Relaxed crystal structures

Hf4TlC3 (P63/mmc), relaxed in r2SCAN:
{"group": "P6_3/mmc", "cell": {"a": 3.321, "c": 25.33}, "sites": [["Hf", "4e", 0, 0, 0.1519], ["Hf", "4f", "1/3", "2/3", 0.0504], ["Tl", "2c", "1/3", "2/3", 0.25], ["C", "2a", 0, 0, 0], ["C", "4f", "1/3", "2/3", 0.6079]]}
